Relaxed structures from a DFT study of the reaction B2H6(g) → BH3* + BH3(g) (dissociative adsorption) at the two atoms of one dimer (bare Si and bare Si) on otherwise H-covered Si(001)-2×1, with one Ga atom in the nearest like top site that isn't bonded to the site

They can include metastable forms and reference structures, such as a clean host or a free molecule. Learned potentials proposed many of the starting structures, and made any amorphous part.

A slab (BGaH48Si111), relaxed in r2SCAN+rVV10 with the first 64 atoms held:
161
Lattice="15.3748 0 0 0 15.3748 0 0 0 25" pbc="T T F"
H 1.922 0.789 6
H 5.766 0.789 6
H 9.609 0.789 6
H 13.453 0.789 6
H 1.922 3.055 6
H 5.766 3.055 6
H 9.609 3.055 6
H 13.453 3.055 6
H 1.922 4.633 6
H 5.766 4.633 6
H 9.609 4.633 6
H 13.453 4.633 6
H 1.922 6.899 6
H 5.766 6.899 6
H 9.609 6.899 6
H 13.453 6.899 6
H 1.922 8.476 6
H 5.766 8.476 6
H 9.609 8.476 6
H 13.453 8.476 6
H 1.922 10.742 6
H 5.766 10.742 6
H 9.609 10.742 6
H 13.453 10.742 6
H 1.922 12.32 6
H 5.766 12.32 6
H 9.609 12.32 6
H 13.453 12.32 6
H 1.922 14.586 6
H 5.766 14.586 6
H 9.609 14.586 6
H 13.453 14.586 6
Si 1.922 1.922 6.968
Si 5.766 1.922 6.968
Si 9.609 1.922 6.968
Si 13.453 1.922 6.968
Si 1.922 5.766 6.968
Si 5.766 5.766 6.968
Si 9.609 5.766 6.968
Si 13.453 5.766 6.968
Si 1.922 9.609 6.968
Si 5.766 9.609 6.968
Si 9.609 9.609 6.968
Si 13.453 9.609 6.968
Si 1.922 13.453 6.968
Si 5.766 13.453 6.968
Si 9.609 13.453 6.968
Si 13.453 13.453 6.968
Si 0 1.922 8.327
Si 3.844 1.922 8.327
Si 7.687 1.922 8.327
Si 11.531 1.922 8.327
Si 0 5.766 8.327
Si 3.844 5.766 8.327
Si 7.687 5.766 8.327
Si 11.531 5.766 8.327
Si 0 9.609 8.327
Si 3.844 9.609 8.327
Si 7.687 9.609 8.327
Si 11.531 9.609 8.327
Si 0 13.453 8.327
Si 3.844 13.453 8.327
Si 7.687 13.453 8.327
Si 11.531 13.453 8.327
Si 7.659 0.002 9.688
Si 11.561 0.002 9.687
Si 3.878 3.843 9.686
Si 7.652 3.841 9.683
Si 11.559 3.841 9.688
Si 15.339 3.844 9.684
Si 3.874 7.69 9.681
Si 7.667 7.686 9.694
Si 11.557 7.685 9.693
Si 15.341 7.689 9.683
Si 3.875 11.531 9.682
Si 7.65 11.534 9.676
Si 11.573 11.533 9.674
Si 15.344 11.531 9.683
Si 3.873 15.372 9.679
Si 15.345 15.373 9.679
Si 9.613 11.543 10.927
Si 9.611 0.009 10.975
Si 1.92 3.844 10.957
Si 9.6 3.833 10.962
Si 1.921 7.689 10.957
Si 9.613 7.676 10.998
Si 1.923 11.531 10.958
Si 1.922 15.373 10.956
Si 5.769 3.841 11.13
Si 13.452 3.845 11.128
Si 5.764 7.697 11.117
Si 13.454 7.693 11.125
Si 5.764 11.534 11.121
Si 13.456 11.53 11.124
Si 5.76 15.366 11.116
Si 13.459 15.369 11.116
Si 1.921 1.921 12.27
Si 9.606 1.93 12.311
Si 9.613 5.729 12.316
Si 1.918 5.767 12.271
Si 1.923 9.61 12.275
Si 9.628 9.643 12.262
Si 9.616 13.446 12.266
Si 1.924 13.453 12.274
Si 5.753 1.904 12.516
Si 13.465 1.91 12.515
Si 5.747 5.78 12.515
Si 13.458 5.774 12.525
Si 5.761 9.616 12.526
Si 13.452 9.614 12.531
Si 5.767 13.45 12.528
Si 13.459 13.452 12.521
Si 7.805 9.688 13.75
Si 7.746 1.841 13.79
Si 0.112 1.919 13.764
Si 3.73 1.918 13.763
Si 11.458 1.92 13.778
Si 11.451 5.748 13.797
Si 0.11 5.768 13.767
Si 3.727 5.769 13.765
Si 7.738 5.783 13.796
Si 0.11 9.61 13.769
Si 3.734 9.611 13.771
Si 11.422 9.63 13.775
Si 7.805 13.432 13.76
Si 0.112 13.452 13.766
Si 3.736 13.452 13.768
Si 11.43 13.451 13.758
Si 8.56 7.729 14.737
Ga 8.595 3.814 14.775
Si 0.718 -0.001 14.986
Si 3.125 -0.001 14.987
Si 0.718 3.843 14.982
Si 3.127 3.842 14.981
Si 0.717 7.688 14.989
Si 3.124 7.688 14.989
Si 10.901 7.694 14.99
Si 0.718 11.532 14.988
Si 3.126 11.533 14.99
Si 10.834 11.546 15.008
Si 8.43 11.553 15.016
Si 8.422 15.327 14.988
Si 10.829 15.369 14.982
Si 11.002 3.828 15.065
H 8.361 7.734 16.333
H 0.181 -0.001 16.379
H 3.663 0.003 16.38
H 0.186 3.841 16.377
H 3.663 3.843 16.374
H 11.574 3.812 16.441
H 0.182 7.688 16.383
H 3.664 7.685 16.381
H 0.182 11.533 16.382
H 3.662 11.533 16.383
H 7.871 11.546 16.399
H 11.376 11.56 16.398
H 7.891 15.317 16.383
H 11.359 15.352 16.378
B 9.743 7.72 16.669
H 9.721 6.686 17.274
H 9.747 8.766 17.256

A slab (B2GaH51Si111), relaxed in r2SCAN+rVV10 with the first 64 atoms held:
165
Lattice="15.3748 0 0 0 15.3748 0 0 0 25" pbc="T T F"
H 1.922 0.789 6
H 5.766 0.789 6
H 9.609 0.789 6
H 13.453 0.789 6
H 1.922 3.055 6
H 5.766 3.055 6
H 9.609 3.055 6
H 13.453 3.055 6
H 1.922 4.633 6
H 5.766 4.633 6
H 9.609 4.633 6
H 13.453 4.633 6
H 1.922 6.899 6
H 5.766 6.899 6
H 9.609 6.899 6
H 13.453 6.899 6
H 1.922 8.476 6
H 5.766 8.476 6
H 9.609 8.476 6
H 13.453 8.476 6
H 1.922 10.742 6
H 5.766 10.742 6
H 9.609 10.742 6
H 13.453 10.742 6
H 1.922 12.32 6
H 5.766 12.32 6
H 9.609 12.32 6
H 13.453 12.32 6
H 1.922 14.586 6
H 5.766 14.586 6
H 9.609 14.586 6
H 13.453 14.586 6
Si 1.922 1.922 6.968
Si 5.766 1.922 6.968
Si 9.609 1.922 6.968
Si 13.453 1.922 6.968
Si 1.922 5.766 6.968
Si 5.766 5.766 6.968
Si 9.609 5.766 6.968
Si 13.453 5.766 6.968
Si 1.922 9.609 6.968
Si 5.766 9.609 6.968
Si 9.609 9.609 6.968
Si 13.453 9.609 6.968
Si 1.922 13.453 6.968
Si 5.766 13.453 6.968
Si 9.609 13.453 6.968
Si 13.453 13.453 6.968
Si 0 1.922 8.327
Si 3.844 1.922 8.327
Si 7.687 1.922 8.327
Si 11.531 1.922 8.327
Si 0 5.766 8.327
Si 3.844 5.766 8.327
Si 7.687 5.766 8.327
Si 11.531 5.766 8.327
Si 0 9.609 8.327
Si 3.844 9.609 8.327
Si 7.687 9.609 8.327
Si 11.531 9.609 8.327
Si 0 13.453 8.327
Si 3.844 13.453 8.327
Si 7.687 13.453 8.327
Si 11.531 13.453 8.327
Si 7.656 0.001 9.687
Si 11.56 0 9.684
Si 3.885 3.845 9.691
Si 7.657 3.845 9.69
Si 11.561 3.842 9.688
Si 15.345 3.843 9.683
Si 3.874 7.69 9.68
Si 7.651 7.686 9.689
Si 11.554 7.687 9.687
Si 15.344 7.689 9.681
Si 3.88 11.53 9.685
Si 7.652 11.531 9.681
Si 11.574 11.533 9.675
Si 15.347 11.531 9.683
Si 3.871 15.372 9.678
Si 15.342 15.373 9.682
Si 9.619 11.544 10.935
Si 1.92 -0.001 10.956
Si 9.61 0.01 10.968
Si 1.925 3.843 10.957
Si 9.61 3.834 10.97
Si 1.922 7.688 10.958
Si 9.603 7.678 10.976
Si 1.925 11.53 10.959
Si 5.775 3.849 11.144
Si 13.454 3.838 11.123
Si 5.755 7.692 11.125
Si 13.451 7.692 11.113
Si 5.767 11.527 11.131
Si 13.458 11.535 11.12
Si 5.755 15.37 11.114
Si 13.453 15.369 11.119
Si 1.919 1.92 12.272
Si 9.596 1.922 12.307
Si 1.923 5.766 12.273
Si 9.575 5.753 12.312
Si 1.924 9.608 12.275
Si 9.58 9.627 12.259
Si 1.921 13.453 12.274
Si 9.608 13.452 12.267
Si 5.755 1.905 12.519
Si 13.453 1.91 12.52
Si 5.767 5.785 12.54
Si 13.467 5.775 12.509
Si 5.77 9.607 12.538
Si 13.464 9.61 12.515
Si 5.762 13.454 12.522
Si 13.452 13.451 12.527
Si 11.432 9.655 13.75
Si 0.104 1.916 13.76
Si 3.729 1.919 13.765
Si 7.753 1.863 13.784
Si 11.439 1.921 13.777
Si 11.465 5.706 13.781
Si 0.109 5.768 13.763
Si 3.731 5.769 13.77
Si 7.764 5.884 13.825
Si 0.111 9.61 13.769
Si 3.734 9.607 13.771
Si 7.802 9.593 13.785
Si 7.793 13.44 13.757
Si 11.418 13.449 13.764
Si 0.108 13.452 13.766
Si 3.733 13.452 13.768
Si 10.483 7.68 14.53
Ga 8.48 3.855 14.848
Si 0.714 -0.001 14.986
Si 3.122 -0.001 14.986
Si 0.705 3.84 14.976
Si 3.111 3.842 14.979
Si 0.712 7.687 14.988
Si 3.12 7.687 14.992
Si 0.717 11.533 14.988
Si 3.125 11.531 14.988
Si 8.372 11.528 14.982
Si 10.776 11.543 14.995
Si 8.404 15.34 14.985
Si 10.813 15.369 14.987
Si 10.912 3.82 15.057
Si 8.27 7.75 15.186
H 0.176 0 16.379
H 3.657 0.001 16.381
H 0.172 3.842 16.371
H 3.614 3.837 16.385
H 11.546 3.843 16.407
H 0.17 7.685 16.38
H 3.653 7.685 16.387
H 0.179 11.531 16.381
H 3.658 11.533 16.383
H 7.847 11.535 16.38
H 11.332 11.517 16.38
H 7.874 15.328 16.382
H 11.345 15.354 16.383
H 8 3.695 16.77
H 5.986 4.211 16.797
H 7.396 5.687 16.767
B 7.105 4.459 17.099
B 7.573 5.832 18.072
H 8.724 5.971 18.32
H 7.225 4.569 18.388
H 6.724 6.551 18.484

A slab (B2GaH51Si111), relaxed in r2SCAN+rVV10 with the first 64 atoms held:
165
Lattice="15.3748 0 0 0 15.3748 0 0 0 25" pbc="T T F"
H 1.922 0.789 6
H 5.766 0.789 6
H 9.609 0.789 6
H 13.453 0.789 6
H 1.922 3.055 6
H 5.766 3.055 6
H 9.609 3.055 6
H 13.453 3.055 6
H 1.922 4.633 6
H 5.766 4.633 6
H 9.609 4.633 6
H 13.453 4.633 6
H 1.922 6.899 6
H 5.766 6.899 6
H 9.609 6.899 6
H 13.453 6.899 6
H 1.922 8.476 6
H 5.766 8.476 6
H 9.609 8.476 6
H 13.453 8.476 6
H 1.922 10.742 6
H 5.766 10.742 6
H 9.609 10.742 6
H 13.453 10.742 6
H 1.922 12.32 6
H 5.766 12.32 6
H 9.609 12.32 6
H 13.453 12.32 6
H 1.922 14.586 6
H 5.766 14.586 6
H 9.609 14.586 6
H 13.453 14.586 6
Si 1.922 1.922 6.968
Si 5.766 1.922 6.968
Si 9.609 1.922 6.968
Si 13.453 1.922 6.968
Si 1.922 5.766 6.968
Si 5.766 5.766 6.968
Si 9.609 5.766 6.968
Si 13.453 5.766 6.968
Si 1.922 9.609 6.968
Si 5.766 9.609 6.968
Si 9.609 9.609 6.968
Si 13.453 9.609 6.968
Si 1.922 13.453 6.968
Si 5.766 13.453 6.968
Si 9.609 13.453 6.968
Si 13.453 13.453 6.968
Si 0 1.922 8.327
Si 3.844 1.922 8.327
Si 7.687 1.922 8.327
Si 11.531 1.922 8.327
Si 0 5.766 8.327
Si 3.844 5.766 8.327
Si 7.687 5.766 8.327
Si 11.531 5.766 8.327
Si 0 9.609 8.327
Si 3.844 9.609 8.327
Si 7.687 9.609 8.327
Si 11.531 9.609 8.327
Si 0 13.453 8.327
Si 3.844 13.453 8.327
Si 7.687 13.453 8.327
Si 11.531 13.453 8.327
Si 7.656 0.002 9.687
Si 11.559 0.002 9.686
Si 15.342 -0.001 9.682
Si 3.885 3.845 9.691
Si 7.656 3.844 9.689
Si 11.562 3.84 9.687
Si 15.344 3.843 9.684
Si 3.874 7.69 9.68
Si 7.652 7.686 9.689
Si 11.554 7.687 9.687
Si 15.343 7.689 9.682
Si 3.881 11.529 9.685
Si 7.653 11.531 9.68
Si 11.575 11.533 9.673
Si 15.347 11.531 9.683
Si 3.871 15.372 9.678
Si 9.621 11.541 10.932
Si 1.92 -0.001 10.957
Si 9.609 0.013 10.971
Si 1.924 3.844 10.957
Si 9.609 3.834 10.968
Si 1.921 7.689 10.957
Si 9.604 7.682 10.976
Si 1.926 11.531 10.959
Si 5.775 3.849 11.144
Si 13.453 3.84 11.125
Si 5.755 7.694 11.123
Si 13.45 7.691 11.116
Si 5.769 11.523 11.131
Si 13.458 11.533 11.121
Si 5.755 15.369 11.113
Si 13.453 15.371 11.121
Si 1.919 1.922 12.273
Si 9.597 1.926 12.314
Si 1.92 5.767 12.272
Si 9.569 5.755 12.302
Si 1.925 9.609 12.275
Si 9.581 9.629 12.263
Si 9.613 13.449 12.261
Si 1.923 13.453 12.274
Si 5.753 1.904 12.519
Si 13.454 1.912 12.523
Si 5.767 5.788 12.535
Si 13.461 5.775 12.514
Si 5.777 9.604 12.543
Si 13.461 9.609 12.519
Si 5.76 13.451 12.518
Si 13.455 13.45 12.526
Si 7.795 13.421 13.743
Si 0.107 1.919 13.764
Si 3.73 1.92 13.766
Si 7.746 1.851 13.794
Si 11.44 1.925 13.784
Si 11.452 5.712 13.779
Si 0.108 5.768 13.764
Si 3.732 5.772 13.765
Si 7.762 5.885 13.817
Si 0.111 9.61 13.768
Si 3.737 9.607 13.77
Si 7.81 9.574 13.796
Si 11.429 9.654 13.757
Si 11.421 13.446 13.762
Si 0.11 13.452 13.767
Si 3.735 13.452 13.768
Si 10.461 7.683 14.535
Ga 8.478 3.867 14.819
Si 0.716 0 14.987
Si 3.124 0 14.987
Si 0.712 3.843 14.98
Si 3.119 3.847 14.979
Si 0.713 7.688 14.988
Si 3.12 7.688 14.991
Si 0.718 11.532 14.988
Si 3.127 11.53 14.987
Si 8.374 11.519 14.981
Si 10.778 11.545 14.998
Si 8.412 15.315 14.968
Si 10.818 15.367 14.984
Si 10.906 3.824 15.061
Si 8.257 7.73 15.215
H 0.178 -0.001 16.38
H 3.66 0.002 16.381
H 0.179 3.844 16.375
H 3.637 3.85 16.38
H 11.53 3.85 16.416
H 0.17 7.687 16.379
H 3.652 7.686 16.386
H 0.181 11.531 16.381
H 3.659 11.533 16.382
H 7.848 11.55 16.378
H 11.333 11.527 16.383
H 7.884 15.281 16.368
H 11.337 15.35 16.385
H 7.815 4.081 16.699
H 6.055 2.99 16.901
H 7.853 2.059 17.165
B 7.184 3.175 17.211
B 8.004 2.281 18.463
H 7.278 3.388 18.5
H 9.139 2.546 18.685
H 7.411 1.432 19.042

A slab (B2GaH51Si111), relaxed in r2SCAN+rVV10 with the first 64 atoms held:
165
Lattice="15.3748 0 0 0 15.3748 0 0 0 25" pbc="T T F"
H 1.922 0.789 6
H 5.766 0.789 6
H 9.609 0.789 6
H 13.453 0.789 6
H 1.922 3.055 6
H 5.766 3.055 6
H 9.609 3.055 6
H 13.453 3.055 6
H 1.922 4.633 6
H 5.766 4.633 6
H 9.609 4.633 6
H 13.453 4.633 6
H 1.922 6.899 6
H 5.766 6.899 6
H 9.609 6.899 6
H 13.453 6.899 6
H 1.922 8.476 6
H 5.766 8.476 6
H 9.609 8.476 6
H 13.453 8.476 6
H 1.922 10.742 6
H 5.766 10.742 6
H 9.609 10.742 6
H 13.453 10.742 6
H 1.922 12.32 6
H 5.766 12.32 6
H 9.609 12.32 6
H 13.453 12.32 6
H 1.922 14.586 6
H 5.766 14.586 6
H 9.609 14.586 6
H 13.453 14.586 6
Si 1.922 1.922 6.968
Si 5.766 1.922 6.968
Si 9.609 1.922 6.968
Si 13.453 1.922 6.968
Si 1.922 5.766 6.968
Si 5.766 5.766 6.968
Si 9.609 5.766 6.968
Si 13.453 5.766 6.968
Si 1.922 9.609 6.968
Si 5.766 9.609 6.968
Si 9.609 9.609 6.968
Si 13.453 9.609 6.968
Si 1.922 13.453 6.968
Si 5.766 13.453 6.968
Si 9.609 13.453 6.968
Si 13.453 13.453 6.968
Si 0 1.922 8.327
Si 3.844 1.922 8.327
Si 7.687 1.922 8.327
Si 11.531 1.922 8.327
Si 0 5.766 8.327
Si 3.844 5.766 8.327
Si 7.687 5.766 8.327
Si 11.531 5.766 8.327
Si 0 9.609 8.327
Si 3.844 9.609 8.327
Si 7.687 9.609 8.327
Si 11.531 9.609 8.327
Si 0 13.453 8.327
Si 3.844 13.453 8.327
Si 7.687 13.453 8.327
Si 11.531 13.453 8.327
Si 7.656 0.001 9.687
Si 11.561 0.001 9.686
Si 3.886 3.845 9.69
Si 7.658 3.844 9.689
Si 11.562 3.843 9.691
Si 15.343 3.844 9.685
Si 3.872 7.69 9.679
Si 7.649 7.685 9.685
Si 11.554 7.685 9.688
Si 15.345 7.689 9.68
Si 3.881 11.53 9.686
Si 7.653 11.533 9.679
Si 11.573 11.532 9.678
Si 15.346 11.531 9.684
Si 3.87 15.371 9.676
Si 15.342 15.373 9.681
Si 9.616 11.544 10.936
Si 9.61 0.01 10.97
Si 1.924 3.844 10.957
Si 9.609 3.839 10.975
Si 1.921 7.689 10.958
Si 9.6 7.68 10.971
Si 1.925 11.529 10.959
Si 1.92 15.373 10.956
Si 5.778 3.849 11.141
Si 13.455 3.843 11.129
Si 5.753 7.696 11.118
Si 13.454 7.692 11.114
Si 5.77 11.526 11.13
Si 13.457 11.53 11.125
Si 5.754 15.365 11.11
Si 13.455 15.369 11.12
Si 1.92 1.921 12.271
Si 9.601 1.926 12.31
Si 1.923 5.767 12.273
Si 9.561 5.758 12.314
Si 1.925 9.608 12.277
Si 9.572 9.626 12.252
Si 1.923 13.452 12.274
Si 9.61 13.451 12.269
Si 5.752 1.901 12.51
Si 13.46 1.911 12.521
Si 5.773 5.789 12.528
Si 13.467 5.782 12.518
Si 5.785 9.607 12.535
Si 13.461 9.603 12.524
Si 13.454 13.449 12.528
Si 5.765 13.452 12.521
Si 11.411 9.641 13.732
Si 7.742 1.845 13.784
Si 0.111 1.918 13.765
Si 3.732 1.917 13.761
Si 11.448 1.92 13.78
Si 11.447 5.732 13.771
Si 0.116 5.769 13.774
Si 3.741 5.768 13.757
Si 7.747 5.93 13.839
Si 0.114 9.606 13.777
Si 3.747 9.611 13.762
Si 7.811 9.561 13.79
Si 7.796 13.432 13.758
Si 11.422 13.445 13.766
Si 0.111 13.451 13.767
Si 3.736 13.451 13.766
Si 10.475 7.694 14.633
Ga 8.5 3.878 14.724
Si 0.723 3.841 14.983
Si 3.133 3.845 14.977
Si 10.923 3.831 15.041
Si 0.75 7.687 14.99
Si 3.152 7.688 14.981
Si 0.722 11.532 14.989
Si 3.131 11.528 14.986
Si 8.374 11.511 14.971
Si 10.779 11.53 14.986
Si 8.411 15.329 14.988
Si 0.718 15.373 14.987
Si 3.126 15.373 14.985
Si 10.819 15.367 14.988
Si 8.213 7.754 15.283
H 13.201 8.36 16.252
H 0.181 -0.001 16.38
H 3.662 0.002 16.379
H 0.189 3.841 16.379
H 3.664 3.845 16.373
H 11.523 3.857 16.408
H 0.246 7.68 16.395
H 3.682 7.685 16.377
H 0.187 11.533 16.384
H 3.664 11.53 16.38
H 7.855 11.531 16.372
H 11.339 11.495 16.371
H 7.881 15.322 16.384
H 11.349 15.354 16.385
H 11.231 7.749 16.539
H 12.777 6.389 16.616
B 12.423 7.634 16.774
B 12.851 6.414 17.942
H 12.554 7.699 18.074
H 13.993 6.275 18.233
H 11.979 5.758 18.404
